Relaxed structures from a DFT study of these cases:
- interstitial H in VC (Fm-3m)
- a neutral C vacancy in VC (Fm-3m)
- H trapped at a vacancy of C in VC (Fm-3m)
- a neutral V vacancy in VC (Fm-3m); reconstructed, with host C displaced off the lattice sites
- H trapped at a vacancy of V in VC (Fm-3m)
- H migration by the interstitial mechanism in VC (Fm-3m)

They can include metastable forms, forms that only their symmetry keeps from distorting, and reference structures, such as a clean host or a free molecule. Many lattices were held, and may come from another functional. Learned potentials proposed many of the starting structures, and made any amorphous part.

A perfect crystal (VC), loosely relaxed in PBEsol with the lattice free:
{"group": "Fm-3m", "cell": {"a": 4.119}, "sites": [["C", "4b", 0, 0, 0.5], ["V", "4a", 0, 0, 0]]}

A perfect crystal (VC), loosely relaxed in RPBE with the lattice free:
{"group": "Fm-3m", "cell": {"a": 4.181}, "sites": [["C", "4b", 0, 0, 0.5], ["V", "4a", 0, 0, 0]]}

A perfect crystal (VC), loosely relaxed in r2SCAN+rVV10 with the lattice free:
{"group": "Fm-3m", "cell": {"a": 4.141}, "sites": [["C", "4b", 0, 0, 0.5], ["V", "4a", 0, 0, 0]]}

A perfect crystal (VC), loosely relaxed in r2SCAN with the lattice free:
{"group": "Fm-3m", "cell": {"a": 4.152}, "sites": [["C", "4b", 0, 0, 0.5], ["V", "4a", 0, 0, 0]]}

A supercell (64 C, 1 H and 64 V atoms), relaxed in r2SCAN:
129
Lattice="0 8.3036 8.3036 8.3036 0 8.3036 8.3036 8.3036 0" pbc="T T T"
C 2.041 2.114 2.041
C 4.157 4.155 2.071
V 4.133 6.219 2.094
C 6.228 6.227 2.075
C 8.301 8.297 2.072
H 2.702 1.477 2.703
C 4.15 2.079 4.15
V 4.137 4.146 4.138
V 2.096 6.22 4.133
V 8.299 8.304 4.142
V 6.25 10.375 4.134
C 2.071 4.155 4.157
C 6.229 4.152 4.154
C 4.152 6.227 4.152
V 6.21 6.228 4.164
C 8.303 6.225 4.154
V 4.166 8.3 4.163
C 6.227 8.302 4.151
C 10.375 8.305 4.151
C 8.295 10.383 4.157
V 8.314 12.457 4.166
V 10.316 10.422 4.294
C 6.225 2.076 6.225
C 4.154 4.152 6.229
V 6.215 4.162 6.216
C 8.304 4.152 6.228
C 2.076 6.227 6.228
V 4.165 6.228 6.211
C 6.227 6.227 6.227
V 8.291 6.23 6.239
C 10.379 6.228 6.226
C 4.152 8.302 6.226
V 6.24 8.292 6.239
C 8.303 8.3 6.23
V 10.368 8.314 6.223
C 12.454 8.304 6.227
V 4.134 10.374 6.248
C 6.226 10.379 6.226
V 8.31 10.376 6.226
V 12.446 10.377 6.249
V 10.393 12.446 6.246
C 8.299 12.459 6.232
C 10.376 10.383 6.258
C 8.305 2.075 8.304
V 4.166 4.15 8.316
C 6.229 4.152 8.303
V 8.292 4.151 8.294
C 10.381 4.152 8.303
C 4.154 6.225 8.302
V 6.242 6.23 8.291
C 8.304 6.227 8.303
V 10.368 6.218 8.323
C 12.456 6.229 8.302
C 2.073 8.297 8.301
V 4.14 8.305 8.3
C 6.23 8.3 8.302
V 8.316 8.303 8.313
C 10.38 8.3 8.307
V 12.445 8.304 8.291
C 14.53 8.302 8.302
C 4.158 10.383 8.295
V 6.225 10.376 8.309
C 8.308 10.377 8.307
V 10.392 10.38 8.276
C 12.458 10.378 8.307
V 14.524 10.375 8.319
V 4.169 12.455 8.312
C 6.232 12.459 8.298
V 8.292 12.453 8.295
C 10.381 12.452 8.306
C 8.3 14.526 8.299
V 10.365 14.519 8.314
V 8.313 16.602 8.31
V 4.294 10.423 10.317
V 10.349 16.464 10.348
C 8.303 4.152 10.381
V 10.361 4.199 10.362
C 6.226 6.228 10.379
V 8.323 6.218 10.369
C 10.381 6.237 10.38
C 4.151 8.305 10.374
V 6.223 8.313 10.369
C 8.308 8.3 10.38
V 10.392 8.281 10.391
C 12.456 8.302 10.38
V 14.526 8.319 10.37
C 6.258 10.383 10.376
V 8.276 10.38 10.39
C 10.383 10.376 10.383
V 12.477 10.379 10.364
C 14.522 10.378 10.379
V 16.562 10.389 10.386
V 6.247 12.447 10.391
V 14.549 12.438 10.391
C 8.307 12.452 10.381
V 10.37 12.484 10.37
C 12.458 12.451 10.38
V 8.315 14.519 10.367
C 10.375 14.501 10.375
V 12.441 14.524 10.396
V 8.29 8.303 12.447
V 6.25 10.378 12.446
V 12.44 12.459 12.442
V 10.397 14.525 12.441
C 8.302 6.229 12.456
V 4.162 8.301 12.463
C 6.227 8.304 12.454
C 10.38 8.302 12.456
C 8.307 10.378 12.457
V 10.364 10.378 12.476
C 12.455 10.377 12.455
V 8.318 12.454 12.466
C 10.38 12.451 12.457
C 14.528 12.456 12.455
C 12.454 14.53 12.453
V 14.508 14.537 12.466
C 8.302 8.302 14.53
V 10.37 8.319 14.526
V 8.32 10.375 14.525
C 10.38 10.378 14.522
V 10.393 12.438 14.548
C 12.455 12.456 14.528
V 14.516 12.465 14.517
V 12.467 14.538 14.509
C 14.529 14.532 14.528
V 16.592 14.535 14.541
V 14.539 16.597 14.537
V 10.388 10.389 16.561
V 14.543 14.535 16.592

A supercell (63 C and 64 V atoms), relaxed in r2SCAN:
127
Lattice="0 8.3036 8.3036 8.3036 0 8.3036 8.3036 8.3036 0" pbc="T T T"
V 0.028 0.028 0.028
V 4.121 4.122 0.029
V 6.224 6.224 0.004
C 4.138 4.138 2.076
V 6.222 4.157 2.075
V 4.157 6.222 2.075
C 6.227 6.228 2.076
V 8.297 6.233 2.077
V 6.233 8.298 2.077
C 8.317 8.317 2.075
V 4.122 0.03 4.122
C 4.138 2.077 4.138
V 0.029 4.122 4.122
C 2.076 4.138 4.138
V 4.123 4.123 4.123
V 6.231 6.231 4.148
V 8.333 8.333 4.122
C 10.379 8.319 4.137
C 8.319 10.379 4.137
V 6.222 2.075 4.157
C 6.227 4.155 4.155
V 2.075 6.222 4.157
C 4.155 6.227 4.155
C 8.301 6.228 4.155
V 10.376 6.24 4.157
C 6.228 8.301 4.155
V 6.239 10.376 4.157
V 10.378 10.378 4.284
V 6.223 0.004 6.224
V 4.157 2.075 6.222
C 6.227 2.076 6.228
V 8.298 2.077 6.234
V 6.232 4.148 6.232
V 2.074 4.157 6.222
C 4.155 4.155 6.228
C 8.301 4.155 6.228
V 10.376 4.157 6.239
V 0.004 6.224 6.224
C 2.076 6.227 6.228
V 4.147 6.231 6.232
C 6.228 6.229 6.229
V 8.309 6.226 6.226
C 10.379 6.228 6.228
V 12.449 6.229 6.229
V 2.077 8.297 6.233
C 4.155 8.301 6.228
V 6.226 8.309 6.227
C 8.301 8.301 6.228
V 10.383 8.298 6.216
C 12.458 8.3 6.227
V 4.157 10.376 6.24
C 6.227 10.379 6.228
V 8.298 10.383 6.216
C 10.38 10.38 6.225
V 6.229 12.449 6.229
C 8.3 12.458 6.228
V 6.233 2.077 8.298
C 8.317 2.075 8.317
V 8.334 4.122 8.334
C 10.379 4.137 8.319
C 6.228 4.155 8.301
V 2.077 6.233 8.298
C 4.155 6.228 8.301
V 6.226 6.226 8.309
C 8.301 6.228 8.301
V 10.382 6.216 8.298
C 12.458 6.227 8.3
C 2.074 8.316 8.317
V 4.122 8.333 8.333
C 6.228 8.301 8.301
V 8.311 8.311 8.311
C 10.379 8.301 8.301
V 12.45 8.31 8.31
C 14.531 8.3 8.3
C 4.136 10.379 8.319
V 6.215 10.383 8.299
C 8.301 10.379 8.301
V 10.38 10.38 8.28
C 12.458 10.38 8.301
V 8.31 12.45 8.31
V 12.449 12.449 8.309
C 6.227 12.458 8.3
C 10.379 12.458 8.301
C 8.3 14.531 8.3
C 8.319 4.136 10.379
V 6.239 4.157 10.376
V 10.378 4.284 10.379
V 4.157 6.24 10.376
C 6.227 6.228 10.38
V 8.298 6.216 10.383
C 10.38 6.225 10.38
C 4.136 8.319 10.38
V 6.216 8.298 10.383
C 8.301 8.301 10.379
V 10.38 8.28 10.38
C 12.458 8.301 10.38
V 4.284 10.379 10.379
C 6.224 10.38 10.38
V 8.281 10.38 10.38
C 10.379 10.379 10.379
V 12.477 10.379 10.379
C 14.534 10.379 10.379
V 16.474 10.38 10.38
C 8.301 12.458 10.38
V 10.378 12.479 10.379
C 12.457 12.458 10.38
C 10.379 14.534 10.379
V 10.38 16.475 10.38
V 6.229 6.229 12.45
V 12.449 8.31 12.45
V 8.309 12.449 12.449
V 12.447 12.447 12.447
C 8.3 6.227 12.458
C 6.227 8.3 12.458
V 8.309 8.309 12.45
C 10.379 8.301 12.458
C 8.301 10.379 12.458
V 10.378 10.379 12.479
C 12.457 10.38 12.458
C 10.38 12.458 12.458
C 14.531 12.458 12.458
C 12.458 14.531 12.458
C 8.3 8.3 14.531
C 10.379 10.379 14.534
C 12.458 12.458 14.531
C 14.53 14.53 14.53
V 10.38 10.381 16.475

A supercell (63 C, 1 H and 64 V atoms), relaxed in r2SCAN:
128
Lattice="0 8.3036 8.3036 8.3036 0 8.3036 8.3036 8.3036 0" pbc="T T T"
V 0.021 0.021 0.021
V 4.129 4.129 0.023
V 6.225 6.225 -0.001
H 2.076 2.076 2.076
C 4.141 4.14 2.076
V 6.222 4.154 2.077
V 4.154 6.222 2.076
C 6.227 6.227 2.076
V 8.3 6.231 2.076
V 6.232 8.3 2.075
C 8.314 8.314 2.075
V 4.129 0.023 4.13
C 4.141 2.077 4.141
V 0.023 4.129 4.13
C 2.076 4.141 4.141
V 4.13 4.13 4.13
V 8.325 8.325 4.128
C 10.379 8.316 4.14
C 8.315 10.379 4.14
V 6.222 2.076 4.154
C 6.227 4.154 4.155
V 2.076 6.223 4.155
C 4.154 6.227 4.155
V 6.229 6.23 4.153
C 8.301 6.228 4.155
V 10.378 6.24 4.155
C 6.228 8.301 4.154
V 6.239 10.377 4.155
V 10.378 10.378 4.269
V 4.154 2.076 6.223
C 6.227 2.075 6.228
V 8.3 2.075 6.233
V 2.076 4.154 6.223
C 4.154 4.154 6.228
V 6.23 4.152 6.23
C 8.301 4.154 6.229
V 10.377 4.154 6.24
V -0.001 6.225 6.225
C 2.075 6.227 6.228
V 4.152 6.229 6.23
C 6.228 6.228 6.229
V 8.305 6.227 6.228
C 10.379 6.227 6.228
V 12.453 6.226 6.228
V 2.075 8.3 6.233
C 4.154 8.301 6.229
V 6.227 8.304 6.229
C 8.301 8.301 6.228
V 10.38 8.3 6.215
C 12.457 8.3 6.227
V 14.528 8.303 6.226
V 4.154 10.378 6.24
C 6.227 10.379 6.228
V 8.3 10.381 6.215
C 10.379 10.379 6.227
V 6.227 12.454 6.227
C 8.3 12.457 6.227
V 6.232 2.075 8.301
C 8.314 2.074 8.314
V 8.325 4.128 8.326
C 10.379 4.139 8.316
C 6.228 4.154 8.302
V 2.074 6.233 8.301
C 4.154 6.228 8.302
V 6.228 6.227 8.305
C 8.301 6.227 8.302
V 10.38 6.215 8.301
C 12.457 6.226 8.301
C 2.074 8.313 8.315
V 4.127 8.325 8.325
C 6.227 8.301 8.302
V 8.311 8.312 8.312
C 10.378 8.3 8.3
V 12.45 8.308 8.309
C 14.531 8.3 8.301
C 4.139 10.379 8.316
V 6.214 10.38 8.301
C 8.3 10.378 8.3
V 10.38 10.38 8.284
C 12.458 10.379 8.3
V 8.308 12.45 8.309
V 12.45 12.45 8.309
C 6.226 12.457 8.301
C 10.379 12.458 8.3
C 8.3 14.531 8.301
C 8.316 4.139 10.379
V 6.24 4.154 10.379
V 10.378 4.268 10.379
V 4.154 6.24 10.378
C 6.227 6.227 10.38
V 8.3 6.214 10.381
C 10.379 6.226 10.38
C 4.138 8.315 10.38
V 6.215 8.3 10.38
C 8.3 8.3 10.379
V 10.38 8.283 10.381
C 12.458 8.3 10.38
V 4.268 10.378 10.379
C 6.226 10.379 10.38
V 8.283 10.38 10.38
C 10.379 10.379 10.38
V 12.474 10.378 10.379
C 14.532 10.379 10.379
V 16.49 10.38 10.38
C 8.299 12.458 10.38
V 10.378 12.475 10.378
C 12.458 12.458 10.38
C 10.378 14.532 10.379
V 10.38 16.489 10.381
V 8.308 8.308 12.45
V 12.446 12.446 12.447
V 6.227 6.227 12.454
C 8.3 6.226 12.457
C 6.226 8.3 12.457
C 10.379 8.3 12.459
V 12.45 8.309 12.45
C 8.3 10.379 12.459
V 10.378 10.378 12.475
C 12.458 10.38 12.459
V 8.308 12.45 12.45
C 10.379 12.458 12.459
C 14.531 12.457 12.458
C 12.457 14.531 12.458
C 8.3 8.3 14.531
C 10.378 10.379 14.532
C 12.457 12.457 14.532
C 14.53 14.53 14.53
V 10.38 10.38 16.49

A supercell (64 C and 63 V atoms), relaxed in r2SCAN:
127
Lattice="0 8.3036 8.3036 8.3036 0 8.3036 8.3036 8.3036 0" pbc="T T T"
C 0.524 0.525 0.372
C 7.78 7.782 0.371
C 2.089 2.09 2.074
V 4.159 2.082 2.09
V 2.081 4.16 2.089
C 4.151 4.152 2.085
V 6.222 4.151 2.077
V 4.15 6.223 2.077
C 6.214 6.215 2.071
C 4.153 2.083 4.149
C 2.082 4.154 4.149
C 6.22 4.151 4.149
C 4.15 6.221 4.149
C 8.297 6.241 4.141
V 6.271 6.272 4.125
V 10.325 6.28 4.108
C 6.24 8.298 4.141
C 10.365 8.309 4.141
V 6.279 10.326 4.108
V 10.334 10.335 4.14
C 8.308 10.366 4.141
V 4.152 4.152 4.169
V 8.304 8.305 4.275
C 6.254 2.048 6.228
V 4.161 2.082 6.221
V 8.305 2.218 6.206
V 6.221 4.14 6.234
C 8.303 4.144 6.225
V 2.081 4.161 6.221
C 4.152 4.153 6.221
V 4.139 6.222 6.234
C 6.22 6.221 6.22
V 8.303 6.179 6.213
C 10.38 6.226 6.209
C 2.047 6.255 6.228
V 2.217 8.306 6.206
C 4.143 8.304 6.225
V 6.178 8.305 6.213
C 8.302 8.303 6.232
V 10.429 8.31 6.218
C 12.461 8.301 6.222
V 14.383 8.304 6.209
C 6.225 10.381 6.209
V 8.309 10.43 6.218
C 10.385 10.386 6.221
C 8.3 12.462 6.222
V 8.303 14.384 6.209
C 8.349 1.879 8.309
V 6.211 2.087 8.277
C 6.235 4.145 8.298
V 4.154 4.155 8.291
V 8.303 4.167 8.309
C 10.389 4.171 8.294
V 2.086 6.212 8.277
C 4.144 6.236 8.298
V 6.199 6.199 8.315
C 8.299 6.212 8.302
V 10.404 6.201 8.301
C 12.434 6.216 8.294
V 4.166 8.304 8.309
C 6.211 8.3 8.302
V 8.304 8.305 8.296
C 10.393 8.308 8.3
V 12.44 8.295 8.312
C 14.73 8.26 8.309
C 1.877 8.35 8.309
C 4.17 10.39 8.294
V 6.2 10.405 8.301
C 8.307 10.395 8.3
V 10.409 10.41 8.29
C 12.461 10.371 8.3
C 6.215 12.435 8.294
V 8.294 12.441 8.312
C 10.37 12.462 8.3
C 8.259 14.731 8.309
V 8.325 2.151 10.376
C 8.309 4.13 10.374
C 6.219 6.22 10.376
V 8.305 6.213 10.382
C 10.378 6.228 10.381
V 2.151 8.326 10.377
C 4.129 8.31 10.374
V 6.213 8.306 10.382
C 8.303 8.304 10.379
V 10.392 8.297 10.387
C 12.477 8.297 10.372
V 14.458 8.279 10.375
C 14.565 10.346 10.364
C 6.227 10.379 10.381
V 8.296 10.393 10.387
C 10.386 10.387 10.375
V 12.488 10.366 10.367
V 14.541 12.426 10.362
C 8.296 12.478 10.372
V 10.365 12.488 10.367
C 12.453 12.454 10.371
V 8.278 14.459 10.375
V 12.425 14.542 10.362
C 10.345 14.566 10.364
V 8.303 8.304 12.333
V 8.305 4.15 12.438
V 4.149 8.306 12.439
V 12.452 8.304 12.439
C 12.459 10.383 12.437
V 12.448 12.449 12.441
V 8.303 12.453 12.44
C 10.382 12.46 12.437
C 14.524 12.451 12.437
C 12.45 14.525 12.437
C 8.3 6.235 12.462
V 6.268 6.269 12.469
V 10.337 6.27 12.483
C 6.234 8.301 12.463
C 10.371 8.305 12.461
V 6.269 10.338 12.482
V 10.336 10.337 12.484
C 8.304 10.372 12.461
C 10.356 10.357 14.532
V 12.451 10.389 14.505
V 14.518 12.448 14.509
V 10.388 12.452 14.505
C 12.453 12.454 14.497
V 12.448 14.519 14.509
C 14.551 14.552 14.53
V 10.496 10.497 16.557
V 12.457 12.458 16.581
V 14.414 14.415 16.563

A supercell (64 C and 63 V atoms), relaxed in r2SCAN:
127
Lattice="0 8.3036 8.3036 8.3036 0 8.3036 8.3036 8.3036 0" pbc="T T T"
V 4.154 4.141 0.014
V 6.122 6.134 0.039
C 2.067 2.04 2.072
V 2.058 4.13 2.095
C 4.145 4.142 2.1
C 6.23 6.234 2.083
V 8.337 6.287 2.107
V 6.261 8.303 2.119
V 8.318 10.31 2.146
C 8.314 8.303 2.155
V 10.35 8.304 2.256
V 4.159 8.306 4.145
C 4.155 2.083 4.166
C 2.077 4.157 4.169
V 4.138 4.154 4.175
C 6.216 4.156 4.159
C 4.14 6.229 4.172
V 6.226 6.242 4.159
C 8.296 6.223 4.174
V 10.375 6.216 4.165
C 6.217 8.299 4.174
V 8.27 8.291 4.219
C 10.385 8.305 4.176
V 6.23 10.362 4.166
C 8.3 10.384 4.172
V 10.373 10.388 4.174
C 6.251 2.048 6.237
V 8.288 2.191 6.155
V 6.207 4.139 6.246
C 8.3 4.148 6.228
V 2.081 4.182 6.228
C 4.149 4.154 6.233
C 6.215 6.221 6.238
V 8.311 6.198 6.234
C 10.378 6.223 6.237
V 12.448 6.223 6.241
V 6.212 8.304 6.224
V 10.399 8.299 6.217
C 12.477 8.295 6.24
V 14.441 8.278 6.218
C 6.223 10.38 6.234
V 8.3 10.41 6.209
C 10.386 10.389 6.237
C 8.291 12.475 6.239
V 8.284 14.437 6.224
C 2.027 6.295 6.279
V 4.091 6.269 6.28
C 4.109 8.312 6.261
C 8.303 8.304 6.264
V 4.135 10.354 6.271
V 12.484 10.365 6.26
C 8.341 1.897 8.23
V 10.413 2.132 8.315
V 4.179 4.149 8.312
C 6.237 4.142 8.313
V 8.297 4.131 8.316
C 10.373 4.117 8.316
C 4.133 6.237 8.317
V 6.219 6.183 8.319
C 8.303 6.206 8.315
V 10.399 6.199 8.3
C 12.438 6.213 8.322
V 4.282 8.3 8.327
C 6.232 8.299 8.317
V 8.303 8.318 8.315
C 10.4 8.301 8.316
V 12.43 8.288 8.328
C 14.787 8.27 8.269
C 4.149 10.36 8.321
V 6.206 10.407 8.307
C 8.304 10.396 8.31
V 10.406 10.412 8.303
C 12.463 10.363 8.315
V 14.511 10.404 8.313
C 6.217 12.44 8.32
V 8.278 12.411 8.333
C 10.373 12.469 8.313
V 10.381 14.395 8.308
C 8.29 14.81 8.272
V 6.25 4.142 10.368
C 8.306 4.133 10.381
C 6.223 6.213 10.389
V 8.323 6.214 10.392
C 10.379 6.215 10.4
V 12.435 6.239 10.387
V 4.109 6.26 10.353
C 4.142 8.299 10.385
V 6.219 8.297 10.404
C 8.303 8.301 10.388
V 10.396 8.298 10.405
C 12.463 8.299 10.387
V 4.125 10.343 10.363
C 6.221 10.382 10.395
V 8.305 10.393 10.411
C 10.389 10.387 10.384
V 12.46 10.355 10.362
C 14.541 10.364 10.387
V 6.238 12.458 10.38
C 8.297 12.465 10.377
V 10.355 12.469 10.395
C 12.459 12.452 10.389
C 10.366 14.56 10.369
V 8.288 8.294 12.335
V 8.307 4.159 12.437
V 4.181 8.299 12.45
V 8.306 12.476 12.416
V 12.452 12.455 12.449
C 8.297 6.239 12.472
V 6.253 6.256 12.47
V 10.344 6.269 12.525
C 6.238 8.296 12.467
C 10.358 8.313 12.503
V 6.252 10.342 12.486
C 8.3 10.371 12.453
V 10.357 10.362 12.477
C 12.455 10.381 12.459
C 10.384 12.459 12.453
C 14.524 12.452 12.455
C 12.457 14.521 12.46
V 10.393 8.373 14.519
C 10.399 10.409 14.517
V 10.401 12.442 14.526
C 12.453 12.45 14.531
V 14.5 12.445 14.548
C 14.518 14.519 14.54
C 8.817 8.959 15.943
C 16.159 16.15 16.154

A supercell (64 C and 63 V atoms), relaxed in r2SCAN:
127
Lattice="0 8.3036 8.3036 8.3036 0 8.3036 8.3036 8.3036 0" pbc="T T T"
C 8.306 8.334 1.795
C 2.051 2.07 2.056
V 4.136 2.07 2.083
C 4.148 4.16 2.08
C 6.226 6.237 2.071
V 8.296 10.388 2.222
V 2.078 2.07 4.141
V 6.243 6.236 4.135
C 6.229 8.303 4.143
C 8.299 10.378 4.141
V 4.164 0.014 4.169
C 4.148 2.084 4.153
V 6.211 2.082 4.155
V 4.151 4.146 4.155
C 2.075 4.16 4.153
C 6.218 4.159 4.152
V 8.294 4.175 4.166
C 4.147 6.23 4.152
C 8.297 6.231 4.154
V 10.364 6.231 4.167
V 8.299 8.281 4.178
C 10.379 8.302 4.157
V 4.15 2.082 6.216
C 6.24 2.071 6.245
C 8.295 4.141 6.24
C 4.147 4.159 6.223
C 2.066 6.237 6.231
V 4.131 6.235 6.248
C 6.215 6.226 6.22
V 8.308 6.229 6.206
C 10.376 6.227 6.228
V 12.442 6.224 6.243
C 4.138 8.303 6.234
V 6.214 8.314 6.218
C 8.295 8.307 6.207
V 10.367 8.324 6.199
C 12.443 8.304 6.224
C 6.216 10.389 6.221
V 8.297 10.381 6.181
C 10.375 10.389 6.221
C 8.296 12.474 6.24
V 10.352 12.456 6.25
V 6.269 0.028 6.274
V 6.258 4.126 6.264
V 10.336 4.108 6.267
V 6.249 12.469 6.255
C 6.235 4.141 8.3
C 10.358 4.135 8.304
V 4.16 4.176 8.3
V 12.467 4.181 8.304
V 8.289 4.281 8.294
C 4.149 6.231 8.302
V 6.201 6.228 8.314
C 8.293 6.231 8.298
V 10.385 6.222 8.301
C 12.437 6.23 8.303
V 14.498 6.293 8.304
C 1.79 8.334 8.311
V 4.173 8.28 8.304
C 6.202 8.307 8.3
V 8.299 8.306 8.304
C 10.352 8.309 8.299
V 12.4 8.279 8.299
C 14.483 8.32 8.303
V 14.378 10.338 8.298
V 2.217 10.387 8.301
C 4.136 10.378 8.304
V 6.176 10.381 8.302
C 8.297 10.404 8.302
V 10.406 10.406 8.304
C 12.45 10.379 8.302
V 8.298 12.417 8.302
C 6.235 12.474 8.302
C 10.375 12.457 8.304
V 10.429 14.472 8.308
C 8.309 14.846 8.313
C 8.843 16.103 8.848
V 6.263 4.108 10.341
V 10.332 4.132 10.337
V 14.496 8.345 10.343
C 8.299 4.136 10.363
V 4.161 6.231 10.369
C 6.223 6.226 10.381
V 8.296 6.221 10.39
C 10.374 6.225 10.38
V 12.451 6.239 10.369
C 4.152 8.302 10.384
V 6.193 8.324 10.373
C 8.294 8.309 10.357
V 10.39 8.299 10.395
C 12.439 8.305 10.381
C 6.216 10.389 10.38
V 8.298 10.406 10.411
C 10.377 10.38 10.382
V 12.461 10.374 10.389
C 14.547 10.373 10.355
V 6.245 12.457 10.356
C 8.299 12.457 10.38
V 10.364 12.463 10.369
C 12.456 12.455 10.39
V 8.304 14.472 10.434
C 10.402 14.51 10.407
V 10.45 16.6 10.455
V 6.238 6.224 12.446
C 8.298 6.23 12.443
C 6.219 8.305 12.448
V 8.294 8.28 12.405
C 10.376 8.305 12.444
V 14.525 10.383 12.444
V 8.299 4.181 12.472
V 10.364 6.239 12.457
V 12.457 8.319 12.462
C 8.297 10.379 12.455
V 10.384 10.374 12.465
C 12.452 10.385 12.457
V 12.457 12.44 12.462
C 10.385 12.455 12.461
C 14.526 12.461 12.458
C 12.458 14.526 12.463
V 8.293 10.338 14.384
V 8.299 6.293 14.503
C 8.298 8.32 14.488
V 10.337 8.345 14.501
V 12.438 10.383 14.53
C 12.453 12.461 14.531
C 14.533 14.55 14.538
C 10.35 10.373 14.552

A supercell (64 C and 63 V atoms), relaxed in r2SCAN:
127
Lattice="0 8.3036 8.3036 8.3036 0 8.3036 8.3036 8.3036 0" pbc="T T T"
V 2.031 2.03 0.005
V 4.151 4.151 0
V 2.029 0.004 2.033
V 0.004 2.032 2.03
V 8.302 6.271 2.032
V 6.272 8.304 2.033
C 2.068 2.069 2.069
V 4.145 2.073 2.074
C 4.151 4.152 2.074
C 6.233 6.234 2.07
C 8.303 8.303 2.084
V 2.073 2.075 4.146
C 4.151 2.074 4.152
C 2.074 4.152 4.152
V 4.152 4.153 4.152
C 6.228 4.152 4.152
V 8.302 4.151 4.151
C 4.151 6.229 4.152
V 6.231 6.232 4.155
C 8.303 6.231 4.15
V 10.375 6.229 4.152
V 4.151 8.303 4.151
C 6.231 8.304 4.15
V 8.303 8.304 4.188
C 10.375 8.303 4.151
V 12.454 8.303 4.152
V 6.229 10.376 4.152
C 8.303 10.376 4.151
V 8.302 12.454 4.152
C 6.233 2.07 6.234
V 10.376 4.149 6.231
C 4.151 4.152 6.229
V 6.23 4.157 6.232
C 8.303 4.151 6.231
C 2.07 6.234 6.234
V 4.155 6.231 6.232
C 6.225 6.226 6.226
V 8.3 6.236 6.235
C 10.38 6.225 6.225
V 12.458 6.23 6.231
C 4.15 8.304 6.231
V 6.236 8.299 6.234
C 8.303 8.304 6.234
V 10.369 8.305 6.235
C 12.455 8.304 6.231
V 4.15 10.377 6.229
C 6.224 10.381 6.225
V 8.302 10.37 6.237
C 10.381 10.382 6.225
V 12.456 10.377 6.229
V 6.229 12.46 6.23
C 8.303 12.456 6.231
V 10.377 12.455 6.231
V 8.303 2.032 6.272
V 6.27 2.031 8.303
C 8.303 2.085 8.303
C 6.231 4.151 8.304
V 8.302 4.189 8.303
C 10.375 4.151 8.303
C 4.149 6.232 8.304
V 6.234 6.236 8.301
C 8.303 6.234 8.304
V 10.371 6.237 8.302
C 12.455 6.231 8.303
V 2.032 6.273 8.303
V 14.573 6.273 8.3
C 2.084 8.303 8.303
V 4.188 8.304 8.303
C 6.233 8.304 8.304
V 8.302 8.303 8.303
C 10.372 8.303 8.303
V 12.419 8.305 8.304
C 14.522 8.304 8.303
C 4.15 10.375 8.303
V 6.236 10.37 8.302
C 8.302 10.373 8.303
V 10.37 10.37 8.308
C 12.456 10.375 8.303
V 8.303 12.419 8.303
C 6.23 12.455 8.303
C 10.375 12.456 8.303
V 12.454 12.454 8.303
C 8.303 14.522 8.304
V 10.377 4.148 10.376
V 6.229 4.151 10.376
C 8.303 4.151 10.375
V 4.151 6.231 10.375
C 6.224 6.225 10.381
V 8.302 6.236 10.371
C 10.381 6.226 10.381
V 12.457 6.231 10.375
C 4.151 8.303 10.376
V 6.236 8.304 10.371
C 8.302 8.303 10.372
V 10.37 8.306 10.372
C 12.455 8.303 10.375
C 6.225 10.382 10.382
V 8.307 10.371 10.37
C 10.38 10.381 10.381
V 12.449 10.375 10.376
C 14.536 10.373 10.373
V 6.229 12.456 10.376
C 8.302 12.456 10.375
V 10.375 12.451 10.375
C 12.454 12.455 10.377
C 10.372 14.537 10.373
V 8.304 8.305 12.418
V 10.375 10.377 12.45
V 6.23 6.23 12.458
C 8.303 6.231 12.455
V 10.375 6.229 12.457
C 6.23 8.303 12.456
C 10.375 8.303 12.456
V 6.229 10.376 12.457
C 8.302 10.376 12.456
C 12.454 10.378 12.455
C 10.377 12.455 12.455
V 12.454 12.455 12.454
C 14.532 12.455 12.455
C 12.454 14.533 12.455
C 8.303 8.303 14.522
C 10.372 10.373 14.536
C 12.454 12.455 14.533
C 14.537 14.538 14.537
V 10.334 8.303 14.573
V 16.602 14.575 14.576
V 14.576 16.602 14.574
